Relaxed structures from a DFT study of an O vacancy holding one H in amorphous In-Ga oxide (In:Ga = 3:1)

They can include metastable forms and reference structures, such as a clean host or a free molecule. Learned potentials proposed many of the starting structures, and made any amorphous part.

A periodic cell (Ga18HIn54O107, charge -1), relaxed in HSE06:
180
Lattice="13.3473 0 0 0 13.3473 0 0 0 13.3473" pbc="T T T"
In 5.89 9.805 0.076
In 10.176 4.428 0.249
O 3.698 4.789 0.165
In 8.072 6.909 0.209
In 8.563 12.28 0.16
O 8.832 2.888 0.338
Ga 5.572 5.103 0.414
O 10.393 0.042 0.536
O 7.306 0.604 0.578
In 3.814 2.621 0.818
O 5.866 3.33 0.806
O 4.411 0.578 0.891
In 1.821 5.745 0.911
In 13.309 10.778 0.946
O 1.886 1.678 0.981
In 2.909 8.979 1.024
In 10.251 9.818 1.009
O 13.293 6.812 1.324
O 6.268 6.473 1.377
O 6.784 11.126 1.388
In 2.584 13.005 1.393
O 9.23 5.835 1.521
In 13.315 2.428 1.648
O 11.524 3.822 1.744
O 8.866 8.526 1.82
In 7.491 2.383 1.895
O 3.225 11.067 1.923
O 4.933 9.181 1.969
O 9.397 11.539 2.024
O 3.003 7.068 2.123
O 1.007 4.344 2.318
O 1.155 9.372 2.288
O 0.758 12.213 2.337
O 11.808 10.001 2.392
Ga 10.41 13.212 2.407
O 11.745 1.265 2.657
O 3.667 2.898 2.923
In 12.486 5.296 2.892
Ga 9.512 7.079 2.856
In 5.094 11.258 2.942
In 5.535 7.469 3.029
In 12.886 8.241 3.015
In 7.954 10.322 3.014
O 9.058 0.993 3.11
O 11.265 6.987 3.239
O 8.472 3.701 3.282
O 6.303 1.596 3.437
In 10.373 2.771 3.447
O 3.922 13.131 3.485
Ga 4.522 1.512 3.7
O 0.732 1.97 3.668
In 1.942 10.808 3.657
In 13.218 0.101 3.821
O 11.391 12.337 3.795
O 6.799 8.886 3.958
In 2.042 3.503 4.113
O 5.932 5.594 4.077
In 2.39 7.042 4.074
O 6.805 11.798 4.054
Ga 7.692 5.082 4.22
Ga 11.317 10.574 4.214
O 0.365 6.566 4.303
O 8.493 6.752 4.305
O 11.802 3.996 4.423
In 7.543 0.349 4.508
O 9.535 10.018 4.467
O 4.255 7.675 4.818
O 12.635 9.432 4.819
O 3.887 10.831 4.751
O 2.909 5.22 4.923
O 1.972 9.04 5.001
O 1.474 12.375 5.045
O 3.878 1.577 5.501
In 3.654 12.772 5.648
O 10.214 2.137 5.712
Ga 3.865 9.264 5.737
O 12.535 0.584 5.776
In 4.769 5.709 5.819
In 7.445 8.178 5.752
In 12.464 2.659 5.852
O 8.057 4.595 5.946
O 0.923 3.673 6.034
Ga 9.178 11.003 5.976
O 8.678 12.765 6.016
O 7.309 1.804 6.192
In 0.126 5.722 6.231
Ga 0.532 9.169 6.187
O 10.935 11.31 6.383
Ga 8.734 2.985 6.467
O 5.633 9.368 6.512
In 10.638 0.172 6.647
O 5.549 12.893 6.679
O 11.505 5.613 6.88
O 6.334 6.789 6.929
In 0.535 12.658 6.917
In 4.968 2.169 7.12
O 8.113 10.069 7.093
O 5.142 4.189 7.199
O 0.495 7.65 7.211
O 8.941 7.564 7.153
O 0.33 10.577 7.347
Ga 10.675 7.078 7.517
O 3.208 9.269 7.497
In 6.259 11.104 7.458
O 3.722 6.52 7.681
O 2.648 12.31 7.686
In 8.005 5.65 7.772
In 7.445 0.548 7.856
O 1.026 1.111 7.952
O 12.238 2.723 8.005
O 9.029 3.71 8.151
O 0.751 5.215 8.153
In 5.074 8.215 8.219
O 11.377 8.633 8.151
O 12.105 12.853 8.214
O 9.471 0.682 8.343
In 1.353 3.237 8.31
In 11.766 10.779 8.273
O 3.244 2.171 8.629
In 10.999 4.265 8.575
Ga 2.125 6.334 8.61
Ga 3.106 10.723 8.617
O 6.076 1.786 8.8
In 8.86 9.064 8.899
Ga 2.46 0.391 8.997
In 4.798 5.133 9.013
O 9.957 6.132 9.014
O 4.919 10.716 9.059
O 7.268 12.207 9.061
In 13.173 8.279 9.275
O 6.904 8.611 9.298
In 12.716 1.088 9.467
O 6.869 5.636 9.533
O 10.022 10.833 9.517
O 2.778 4.853 9.622
O 1.646 7.581 9.821
In 9.609 12.813 9.985
O 3.882 13.307 10.082
O 4.551 7.365 10.158
O 12.719 10.188 10.165
O 2.338 10.301 10.211
O 1.064 13.307 10.326
In 4.621 1.925 10.382
O 0.458 2.718 10.412
O 11.708 4.85 10.419
In 5.631 12.234 10.381
O 9.72 8.265 10.615
O 5.035 3.958 10.746
Ga 10.609 6.537 10.774
O 11.282 0.463 10.864
In 7.203 4.114 10.949
In 6.499 7.383 10.907
O 12.29 7.435 11.012
In 2.962 8.46 11.164
In 10.946 9.805 11.336
In 0.966 11.367 11.392
Ga 12.899 3.959 11.499
O 5.97 0.902 11.585
In 2.87 4.39 11.585
O 8.55 13.254 11.616
O 3.162 2.353 11.966
In 7.937 1.79 12.105
In 1.449 1.158 12.17
O 9.601 5.915 12.206
O 6.649 5.679 12.294
O 5.818 11.668 12.342
O 0.985 4.61 12.486
O 7.173 8.453 12.525
H 11.689 3.709 12.6
O 9.507 10.645 12.62
O 12.545 11.851 12.644
Ga 11.724 0.18 12.656
O 2.054 7.248 12.735
O 4.107 9.157 12.675
In 0.029 7.828 12.77
O 1.953 12.591 12.811
O 1.156 9.739 12.878
O 12.905 1.555 13.032
O 11.801 9.136 13.173
Ga 5.716 13.323 13.182

A periodic cell (Ga18HIn54O107, charge +1), relaxed in r2SCAN:
180
Lattice="13.3473 0 0 0 13.3473 0 0 0 13.3473" pbc="T T T"
In 8.348 12.046 0.033
O 10.095 0.343 0.164
O 3.653 4.884 0.224
Ga 5.564 5.17 0.414
In 7.725 7.43 0.501
O 7.325 0.584 0.585
In 9.68 4.495 0.725
O 1.835 1.671 0.807
In 3.741 2.756 0.813
O 4.368 0.718 0.852
O 5.798 3.426 0.946
In 10.457 9.919 0.853
In 0.269 11.02 0.927
In 1.962 5.892 1.154
O 9.301 6.379 1.247
In 2.977 9.144 1.228
O 6.854 11.104 1.234
In 0.023 2.599 1.407
O 0.06 6.899 1.379
O 6.12 6.555 1.489
O 11.469 3.949 1.552
In 2.575 13.187 1.6
O 8.904 8.801 1.81
O 9.505 11.664 1.819
In 7.367 2.298 1.902
O 4.982 9.332 1.992
O 3.226 11.21 1.951
Ga 10.322 0.006 2.157
O 11.965 10.119 2.229
O 11.795 1.282 2.3
O 3.122 7.216 2.3
O 1.239 9.491 2.318
O 1.037 4.438 2.375
O 0.778 12.315 2.519
O 9.074 1.247 2.811
O 8.539 3.992 2.759
Ga 9.57 7.354 2.834
O 3.618 3.018 2.944
In 12.489 5.373 2.855
In 8.015 10.433 2.925
In 12.956 8.334 2.975
In 5.068 11.326 2.976
In 5.429 7.585 3.143
O 11.298 7.103 3.213
In 10.441 2.744 3.302
O 0.896 1.932 3.35
O 3.917 13.298 3.494
O 6.344 1.711 3.665
O 11.282 12.53 3.727
In 13.098 0.326 3.824
Ga 4.521 1.689 3.766
In 1.876 10.894 3.793
O 6.837 8.966 3.925
O 6.825 11.856 3.889
Ga 7.642 5.168 3.961
Ga 11.415 10.741 4.035
O 5.863 5.641 4.114
In 1.953 3.48 4.193
O 11.884 3.88 4.205
O 8.479 6.816 4.165
O 0.389 6.651 4.286
In 2.418 7.118 4.26
O 9.68 10.025 4.256
O 12.829 9.693 4.663
O 3.861 10.913 4.757
In 7.097 0.233 4.986
O 4.293 7.734 4.988
O 2.044 9.098 5.104
O 1.504 12.519 5.126
O 2.801 5.247 5.164
O 10.134 2.148 5.525
O 3.87 1.754 5.564
O 8.027 4.534 5.633
In 7.504 8.189 5.701
In 3.588 12.889 5.67
O 12.513 0.807 5.811
Ga 3.958 9.403 5.831
Ga 9.308 10.932 5.818
In 4.774 5.688 5.947
O 8.771 12.677 5.877
In 12.083 3.022 6.112
O 0.797 3.567 6.073
Ga 8.636 2.942 6.175
In 0.346 5.711 6.242
Ga 0.522 9.195 6.152
O 11.051 11.239 6.279
O 5.573 12.879 6.365
In 10.651 0.135 6.529
O 7.223 1.789 6.478
O 5.744 9.541 6.537
O 11.679 5.301 6.568
O 6.35 6.875 6.879
O 8.306 9.88 6.903
In 0.507 12.672 6.921
O 0.414 7.656 7.128
In 5.025 2.233 7.209
O 9.014 7.061 7.218
O 0.382 10.542 7.367
O 5.559 4.276 7.464
Ga 10.759 6.484 7.549
In 6.481 11.292 7.456
In 7.699 5.376 7.599
O 3.373 9.324 7.627
O 3.875 6.442 7.823
O 2.733 12.35 7.771
O 1.027 1.032 8.039
O 8.809 3.517 7.958
O 12.081 2.65 8.215
O 0.92 5.186 8.215
O 11.236 8.244 8.192
In 5.197 8.266 8.213
In 11.804 10.62 8.193
O 12.104 12.706 8.159
In 1.272 3.134 8.288
O 9.769 0.796 8.371
In 7.833 1.488 8.582
O 3.251 2.258 8.614
In 9.03 8.749 8.625
Ga 3.294 10.809 8.735
Ga 2.319 6.191 8.773
O 7.484 12.55 8.858
O 5.839 1.488 8.951
Ga 2.507 0.41 9.055
O 5.094 11.121 9.063
O 10.479 5.523 9.166
In 13.162 8.036 9.179
O 7.037 8.766 9.179
In 10.478 3.375 9.354
In 5.006 5.269 9.377
O 10.025 10.57 9.376
In 12.68 0.895 9.465
O 7.204 5.703 9.656
O 1.729 7.603 9.733
In 9.49 12.556 9.782
O 2.99 4.92 9.967
O 12.688 9.944 10.135
O 4.792 7.415 10.216
O 2.516 10.28 10.307
In 5.81 12.707 10.278
O 3.719 0.178 10.418
O 0.594 2.526 10.362
O 0.993 13.09 10.38
In 4.523 2.176 10.536
O 8.654 2.617 10.45
O 9.477 7.951 10.621
Ga 10.621 6.513 10.712
O 11.149 0.19 10.75
In 6.878 7.524 10.824
O 5.501 3.958 10.905
O 12.388 6.989 10.87
In 2.99 8.329 11.172
In 10.823 9.636 11.214
In 7.526 4.228 11.285
In 0.903 11.159 11.335
O 8.282 12.879 11.418
O 6.098 1.164 11.594
Ga 12.635 3.156 11.607
H 10.567 4.429 11.676
In 2.217 4.561 11.812
O 9.973 5.185 11.924
O 3.055 2.584 12.009
In 1.58 0.983 12.089
In 8.484 1.407 12.229
O 5.651 11.886 12.256
Ga 11.626 0.022 12.524
O 6.88 5.859 12.469
O 1.864 6.697 12.465
O 7.065 8.75 12.463
O 9.511 10.57 12.491
O 12.802 1.497 12.705
In 13.286 7.66 12.719
O 12.307 11.648 12.731
O 0.429 4.067 12.811
O 3.981 8.955 12.805
O 1.044 9.527 12.833
O 11.443 8.591 12.928
Ga 5.684 0.195 13.111
O 1.642 12.383 13.067
O 8.335 3.232 13.206
In 5.657 10.05 13.265

A periodic cell (Ga18HIn54O107, charge +1), relaxed in HSE06:
180
Lattice="13.3473 0 0 0 13.3473 0 0 0 13.3473" pbc="T T T"
In 8.38 12.048 0.028
O 10.123 0.349 0.15
O 3.636 4.859 0.246
Ga 5.549 5.156 0.439
In 7.696 7.405 0.508
O 7.336 0.595 0.576
In 9.685 4.496 0.726
O 4.374 0.714 0.843
O 1.835 1.666 0.83
In 3.738 2.74 0.834
In 10.446 9.889 0.84
In 0.28 11.028 0.919
O 5.791 3.417 0.973
In 1.958 5.913 1.151
O 6.912 11.062 1.183
O 9.232 6.345 1.285
In 3.004 9.149 1.261
In 0.022 2.605 1.403
O 0.069 6.914 1.37
O 6.068 6.578 1.478
O 11.466 3.96 1.555
In 2.596 13.17 1.584
O 8.908 8.782 1.805
O 9.528 11.66 1.802
In 7.365 2.287 1.925
O 5.002 9.341 2.011
O 3.238 11.204 1.969
Ga 10.339 0.012 2.138
O 11.972 10.105 2.188
O 11.803 1.297 2.29
O 3.098 7.228 2.308
O 1.245 9.508 2.311
O 1.03 4.458 2.357
O 0.798 12.321 2.511
O 9.1 1.263 2.774
O 8.528 3.976 2.785
Ga 9.567 7.343 2.841
In 12.485 5.372 2.858
In 8.019 10.43 2.905
O 3.607 2.981 2.966
In 12.968 8.333 2.957
In 5.055 11.316 3.008
O 11.309 7.104 3.161
In 5.45 7.596 3.163
In 10.442 2.746 3.301
O 0.845 1.984 3.364
O 3.911 13.281 3.505
O 6.345 1.671 3.671
O 11.32 12.521 3.679
In 13.106 0.337 3.802
Ga 4.523 1.663 3.787
In 1.879 10.901 3.791
O 6.827 11.87 3.824
O 6.872 8.953 3.935
Ga 7.667 5.167 3.994
Ga 11.411 10.736 3.971
O 5.895 5.671 4.129
In 1.938 3.513 4.169
O 11.841 3.909 4.215
O 8.513 6.809 4.201
O 9.681 10.052 4.239
O 0.39 6.641 4.293
In 2.413 7.116 4.267
O 12.793 9.674 4.642
O 3.851 10.898 4.767
In 7.079 0.201 5.008
O 4.284 7.74 4.982
O 2.84 5.243 5.125
O 2.024 9.097 5.096
O 1.516 12.512 5.128
O 10.129 2.153 5.534
O 3.921 1.698 5.596
O 8.015 4.52 5.666
In 7.505 8.183 5.719
In 3.597 12.867 5.689
O 12.495 0.797 5.783
Ga 3.952 9.395 5.842
Ga 9.313 10.931 5.814
O 8.782 12.676 5.833
In 4.78 5.7 5.943
In 12.08 3.018 6.1
O 0.781 3.594 6.052
Ga 0.492 9.198 6.132
Ga 8.633 2.929 6.203
In 0.307 5.726 6.255
O 11.032 11.26 6.306
O 5.589 12.792 6.35
In 10.642 0.138 6.532
O 7.222 1.772 6.491
O 11.665 5.312 6.592
O 5.742 9.523 6.553
O 6.353 6.868 6.882
O 8.311 9.872 6.897
In 0.495 12.683 6.898
O 0.396 7.669 7.127
In 5.024 2.262 7.226
O 9.005 7.054 7.256
O 0.352 10.554 7.334
O 5.537 4.29 7.458
In 6.474 11.26 7.493
In 7.695 5.374 7.616
Ga 10.752 6.49 7.579
O 3.381 9.323 7.631
O 3.881 6.442 7.834
O 2.733 12.346 7.775
O 1.028 1.035 8.017
O 8.801 3.512 7.984
O 12.123 12.725 8.148
O 12.031 2.631 8.191
O 0.968 5.179 8.184
O 11.235 8.245 8.201
In 5.195 8.254 8.217
In 11.798 10.653 8.197
In 1.28 3.133 8.264
O 9.724 0.742 8.36
In 7.824 1.481 8.598
O 3.241 2.266 8.616
In 9.033 8.753 8.636
Ga 3.287 10.805 8.738
Ga 2.322 6.206 8.79
O 5.84 1.514 8.944
O 7.45 12.529 8.897
Ga 2.495 0.413 9.048
O 5.084 11.095 9.08
O 10.488 5.527 9.195
In 13.167 8.072 9.175
O 7.04 8.735 9.181
In 12.682 0.908 9.448
In 10.487 3.394 9.377
In 4.989 5.259 9.373
O 10.023 10.581 9.374
O 7.172 5.689 9.668
O 1.726 7.62 9.737
In 9.474 12.55 9.795
O 2.989 4.954 9.998
O 12.679 9.966 10.117
O 4.776 7.43 10.22
O 0.579 2.541 10.308
O 2.494 10.284 10.305
In 5.781 12.686 10.289
O 3.732 0.168 10.38
O 1.005 13.118 10.389
In 4.513 2.152 10.54
O 8.643 2.623 10.469
O 9.512 7.965 10.612
O 11.157 0.192 10.725
Ga 10.65 6.53 10.728
In 6.844 7.506 10.822
O 5.476 3.938 10.883
O 12.412 7.023 10.864
In 2.981 8.346 11.183
In 10.834 9.633 11.201
In 7.48 4.199 11.29
In 0.904 11.182 11.338
O 8.309 12.899 11.441
O 6.083 1.142 11.581
Ga 12.645 3.16 11.568
H 10.599 4.457 11.693
In 2.229 4.553 11.827
O 3.043 2.564 12.012
O 10.043 5.221 11.971
In 1.571 0.986 12.111
In 8.515 1.417 12.246
O 5.645 11.882 12.262
Ga 11.641 0.032 12.493
O 6.853 5.827 12.48
O 1.871 6.704 12.476
O 7.045 8.707 12.464
O 9.555 10.589 12.481
O 12.816 1.509 12.678
In 13.295 7.679 12.718
O 12.367 11.687 12.708
O 0.433 4.061 12.775
O 3.959 9.002 12.816
O 1.021 9.547 12.817
O 11.447 8.591 12.912
Ga 5.7 0.192 13.109
O 1.673 12.393 13.066
O 8.345 3.244 13.201
In 5.668 10.047 13.255

A periodic cell (Ga18HIn54O107, charge +1), relaxed in r2SCAN:
180
Lattice="13.3473 0 0 0 13.3473 0 0 0 13.3473" pbc="T T T"
In 10.245 4.488 0.128
O 3.611 4.882 0.246
In 8.518 12.206 0.154
O 10.266 0.235 0.409
Ga 5.483 5.244 0.413
In 7.905 7.141 0.354
O 7.33 0.657 0.608
O 5.786 3.472 0.81
O 4.371 0.691 0.87
O 1.888 1.684 0.911
In 3.776 2.75 0.863
In 10.409 9.831 0.881
In 0.288 11.006 0.96
In 1.86 5.837 1.118
O 9.374 6.032 1.275
In 3.02 9.138 1.255
O 6.915 11.175 1.252
O 0.003 6.889 1.372
O 6.246 6.505 1.513
In 0.069 2.58 1.591
O 11.555 3.905 1.62
In 2.621 13.163 1.673
In 7.401 2.502 1.764
O 8.916 8.62 1.777
O 9.545 11.57 1.947
O 5.041 9.315 2.016
O 3.272 11.185 2.03
O 3.09 7.175 2.228
O 11.969 10.085 2.215
O 1.259 9.497 2.348
Ga 10.448 13.28 2.296
O 11.813 1.321 2.508
O 1.048 4.454 2.508
O 0.802 12.312 2.558
Ga 9.578 7.138 2.768
In 12.48 5.37 2.927
In 8.032 10.322 2.905
O 9.091 1.075 2.996
O 3.664 2.995 3.01
O 8.502 3.83 2.986
In 12.967 8.32 2.988
In 5.132 11.31 3.043
In 5.507 7.543 3.131
In 10.38 2.785 3.332
O 11.298 7.091 3.26
O 6.338 1.708 3.396
O 0.969 1.908 3.471
O 3.995 13.248 3.567
Ga 4.577 1.647 3.809
In 1.924 10.913 3.835
O 11.375 12.471 3.801
In 13.175 0.293 3.926
O 6.92 11.832 3.926
Ga 7.617 5.101 4.02
O 6.834 8.963 3.959
Ga 11.4 10.674 4.011
O 5.835 5.575 4.111
O 8.434 6.767 4.116
In 2.408 7.087 4.189
In 2.004 3.491 4.252
O 11.852 3.89 4.259
O 0.383 6.664 4.328
O 9.665 10.045 4.321
In 7.584 0.379 4.385
O 12.776 9.645 4.703
O 3.909 10.895 4.814
O 4.265 7.692 4.92
O 2.024 9.089 5.09
O 2.779 5.256 5.203
O 1.582 12.533 5.19
O 3.997 1.663 5.635
O 10.123 2.182 5.668
O 8.065 4.572 5.703
In 7.548 8.148 5.692
Ga 3.902 9.334 5.81
Ga 9.268 11.022 5.83
In 3.781 12.827 5.788
O 12.553 0.82 5.877
In 4.762 5.676 5.933
O 8.738 12.789 5.918
O 7.146 1.769 6.111
In 12.134 3 6.101
O 0.823 3.584 6.155
Ga 0.515 9.207 6.174
Ga 8.56 2.939 6.277
In 0.372 5.731 6.294
O 10.977 11.334 6.397
O 5.672 9.36 6.506
O 11.695 5.33 6.643
In 10.7 0.181 6.652
O 5.731 12.654 6.652
O 6.332 6.849 6.848
O 8.273 9.909 6.864
In 0.568 12.734 6.985
O 9.013 7.169 7.172
O 0.414 7.676 7.166
In 5.057 2.292 7.289
O 0.38 10.59 7.361
O 5.53 4.301 7.468
Ga 10.767 6.607 7.5
In 7.711 5.464 7.603
O 3.287 9.31 7.599
In 7.439 0.386 7.663
In 6.407 10.894 7.657
O 3.856 6.419 7.832
O 2.706 12.376 7.841
O 8.581 3.577 8.024
O 1.048 1.124 8.145
O 11.248 8.337 8.15
O 11.996 2.604 8.221
In 5.089 8.183 8.195
In 11.825 10.7 8.239
O 9.466 0.725 8.299
O 0.943 5.221 8.284
O 12.162 12.797 8.259
In 1.333 3.2 8.376
In 9.04 8.88 8.598
O 3.298 2.287 8.699
Ga 3.169 10.759 8.741
Ga 2.34 6.224 8.849
O 5.934 1.274 8.869
In 10.373 3.529 8.962
Ga 2.518 0.427 9.134
O 10.407 5.625 9.112
O 6.976 8.903 9.069
O 7.456 12.139 9.052
In 13.133 8.048 9.211
O 4.946 10.956 9.19
In 5.066 5.269 9.397
O 10.047 10.701 9.403
In 12.721 1.001 9.586
O 7.174 5.932 9.626
O 1.712 7.632 9.774
In 9.504 12.684 9.868
O 3.068 4.929 10.004
O 4.736 7.477 10.215
O 12.684 9.966 10.154
O 2.391 10.295 10.325
In 5.705 12.589 10.297
O 3.747 0.17 10.463
In 4.612 2.146 10.513
O 0.432 2.752 10.466
O 9.489 8.13 10.519
O 1.031 13.202 10.476
O 9.223 2.954 10.698
O 5.813 3.814 10.683
Ga 10.507 6.589 10.7
O 11.167 0.339 10.834
In 6.792 7.734 10.79
O 12.314 6.97 10.866
In 10.809 9.73 11.222
In 7.688 4.566 11.255
In 2.928 8.393 11.251
H 9.94 3.086 11.358
In 0.858 11.213 11.387
O 8.399 13.037 11.534
O 6.045 1.084 11.646
In 2.262 4.541 11.823
Ga 12.637 3.295 11.94
O 9.453 5.648 11.878
O 3.119 2.566 12.003
In 8.055 1.585 12.103
In 1.631 0.992 12.221
O 5.656 11.819 12.284
O 6.589 5.949 12.379
O 1.842 6.717 12.445
O 7.211 8.699 12.531
O 9.558 10.672 12.547
Ga 11.668 0.073 12.601
In 13.262 7.672 12.703
O 12.411 11.695 12.683
O 12.877 1.528 12.844
O 4.04 8.988 12.825
O 11.414 8.592 12.898
O 1.058 9.516 12.85
O 0.609 4.136 13.027
O 1.698 12.379 13.142
Ga 5.694 0.071 13.202
O 8.46 3.286 13.228
In 5.789 9.983 13.34

A periodic cell (Ga18HIn54O107, charge +1), relaxed in HSE06:
180
Lattice="13.3473 0 0 0 13.3473 0 0 0 13.3473" pbc="T T T"
In 10.233 4.482 0.122
In 8.545 12.204 0.154
O 3.599 4.87 0.265
O 10.289 0.219 0.414
Ga 5.472 5.237 0.426
In 7.872 7.136 0.365
O 7.334 0.658 0.603
O 5.768 3.472 0.84
O 4.372 0.693 0.858
O 1.885 1.681 0.937
In 3.766 2.742 0.884
In 10.405 9.811 0.869
In 0.3 11.011 0.961
In 1.851 5.855 1.113
O 6.97 11.138 1.208
O 9.346 6.026 1.26
In 3.042 9.137 1.292
O 0.011 6.903 1.363
O 6.203 6.531 1.504
In 0.058 2.581 1.594
O 11.552 3.913 1.614
In 2.642 13.146 1.659
In 7.386 2.497 1.765
O 8.922 8.609 1.773
O 9.564 11.555 1.944
O 5.058 9.324 2.038
O 3.284 11.18 2.05
O 3.058 7.184 2.239
O 11.977 10.063 2.184
O 1.265 9.511 2.349
Ga 10.461 13.274 2.295
O 11.811 1.328 2.51
O 1.038 4.466 2.49
O 0.826 12.318 2.554
Ga 9.584 7.124 2.754
In 12.475 5.359 2.933
In 8.037 10.322 2.893
O 9.107 1.062 3.003
O 3.652 2.959 3.029
O 8.492 3.811 2.986
In 12.982 8.311 2.976
In 5.12 11.303 3.075
O 11.311 7.081 3.216
In 5.532 7.555 3.153
In 10.375 2.779 3.322
O 6.34 1.687 3.395
O 0.913 1.955 3.495
O 3.994 13.236 3.574
Ga 4.583 1.626 3.826
In 1.928 10.919 3.839
O 11.416 12.451 3.765
In 13.184 0.295 3.916
O 6.918 11.844 3.872
Ga 7.635 5.096 4.031
O 6.874 8.95 3.97
Ga 11.398 10.658 3.957
O 5.862 5.603 4.117
O 8.467 6.75 4.123
In 1.992 3.517 4.232
In 2.409 7.081 4.201
O 11.803 3.907 4.267
O 0.39 6.649 4.337
O 9.667 10.066 4.315
In 7.6 0.374 4.375
O 12.746 9.618 4.686
O 3.902 10.888 4.829
O 4.259 7.699 4.915
O 2.01 9.091 5.091
O 2.821 5.246 5.169
O 1.587 12.528 5.196
O 4.032 1.62 5.656
O 10.122 2.172 5.676
O 8.041 4.548 5.712
In 7.559 8.142 5.706
Ga 3.894 9.328 5.822
Ga 9.275 11.017 5.835
In 3.787 12.811 5.804
O 12.541 0.803 5.862
In 4.773 5.68 5.925
O 8.731 12.777 5.896
O 7.162 1.748 6.114
In 12.135 2.978 6.079
O 0.801 3.61 6.138
Ga 0.488 9.207 6.16
Ga 8.564 2.926 6.293
In 0.334 5.742 6.312
O 10.957 11.357 6.434
O 5.667 9.347 6.521
In 10.69 0.182 6.661
O 11.681 5.349 6.66
O 5.729 12.606 6.664
O 6.339 6.843 6.843
O 8.277 9.9 6.867
In 0.564 12.739 6.977
O 9.007 7.169 7.191
O 0.393 7.687 7.171
In 5.048 2.298 7.3
O 0.35 10.598 7.332
O 5.509 4.299 7.453
Ga 10.765 6.626 7.517
In 7.713 5.466 7.597
O 3.293 9.309 7.608
In 7.413 0.357 7.653
In 6.405 10.869 7.679
O 3.871 6.416 7.846
O 2.698 12.373 7.852
O 8.608 3.605 8.021
O 1.048 1.129 8.136
O 11.953 2.588 8.193
In 5.088 8.175 8.199
O 11.245 8.349 8.159
O 9.435 0.674 8.287
O 0.994 5.214 8.261
In 11.822 10.726 8.25
O 12.182 12.81 8.257
In 1.326 3.197 8.365
In 9.043 8.886 8.608
O 3.286 2.301 8.711
Ga 3.168 10.757 8.748
O 5.929 1.28 8.847
Ga 2.354 6.237 8.869
In 10.388 3.565 8.968
Ga 2.51 0.434 9.138
O 10.431 5.64 9.127
O 6.981 8.885 9.072
O 7.429 12.136 9.07
In 13.135 8.074 9.217
O 4.941 10.94 9.199
In 5.064 5.247 9.381
O 10.045 10.71 9.41
In 12.72 1.011 9.579
O 7.147 5.929 9.621
O 1.708 7.643 9.781
In 9.494 12.683 9.874
O 3.087 4.966 10.039
O 12.677 9.983 10.146
O 4.723 7.506 10.219
O 2.379 10.3 10.329
In 5.689 12.568 10.302
O 3.77 0.17 10.434
O 0.378 2.774 10.421
In 4.617 2.132 10.515
O 9.511 8.136 10.514
O 1.047 13.234 10.49
O 9.213 2.967 10.687
O 5.819 3.799 10.66
Ga 10.52 6.597 10.714
O 11.178 0.331 10.823
In 6.762 7.725 10.784
O 12.324 6.996 10.868
In 7.681 4.571 11.245
In 10.814 9.724 11.213
H 9.919 3.108 11.349
In 2.924 8.407 11.262
In 0.868 11.232 11.396
O 6.057 1.076 11.636
O 8.429 13.05 11.551
In 2.289 4.544 11.839
Ga 12.637 3.314 11.931
O 9.454 5.634 11.862
O 3.112 2.553 12.003
In 8.054 1.586 12.103
In 1.621 0.998 12.249
O 5.648 11.821 12.288
O 6.586 5.922 12.392
O 1.851 6.739 12.458
O 7.177 8.668 12.526
O 9.592 10.68 12.544
Ga 11.677 0.084 12.59
In 13.269 7.691 12.704
O 12.457 11.731 12.688
O 12.886 1.544 12.837
O 4.016 9.031 12.844
O 1.032 9.54 12.841
O 11.418 8.597 12.886
O 0.624 4.145 12.996
O 1.725 12.39 13.145
Ga 5.703 0.075 13.195
O 8.455 3.273 13.225
In 5.789 9.987 13.336
